Relaxed crystal structures

LiTa(BO3)2 (R-3), relaxed in r2SCAN:
{"group": "R-3", "cell": {"a": 4.773, "c": 14.977}, "sites": [["Li", "3a", 0, 0, 0], ["Ta", "3b", 0, 0, 0.5], ["B", "6c", 0, 0, 0.2455], ["O", "18f", 0.27, -0.0329, 0.2443]]}

RbAl2TaO6 (R-3), relaxed in r2SCAN:
{"group": "R-3", "cell": {"a": 5.054, "c": 20.347}, "sites": [["Rb", "3b", 0, 0, 0.5], ["Ta", "3a", 0, 0, 0], ["Al", "6c", 0, 0, 0.3305], ["O", "18f", 0.3421, -0.0025, 0.0479]]}

RbRh2TaO6 (R-3), relaxed in r2SCAN:
{"group": "R-3", "cell": {"a": 5.269, "c": 20.31}, "sites": [["Rb", "3b", 0, 0, 0.5], ["Ta", "3a", 0, 0, 0], ["Rh", "6c", 0, 0, 0.3323], ["O", "18f", 0.325, -0.0029, 0.0514]]}

NaTa(BO3)2 (P-31c), relaxed in r2SCAN:
{"group": "P-31c", "cell": {"a": 4.905, "c": 10.66}, "sites": [["Na", "2c", "1/3", "2/3", 0.25], ["Ta", "2b", 0, 0, 0], ["B", "4f", "2/3", "1/3", 0.106], ["O", "12i", -0.0858, 0.2777, 0.1075]]}

AgTa(BO3)2 (R-3), relaxed in r2SCAN:
{"group": "R-3", "cell": {"a": 4.949, "c": 15.903}, "sites": [["Ag", "3a", 0, 0, 0], ["Ta", "3b", 0, 0, 0.5], ["B", "6c", 0, 0, 0.2389], ["O", "18f", 0.2392, -0.0646, 0.2387]]}
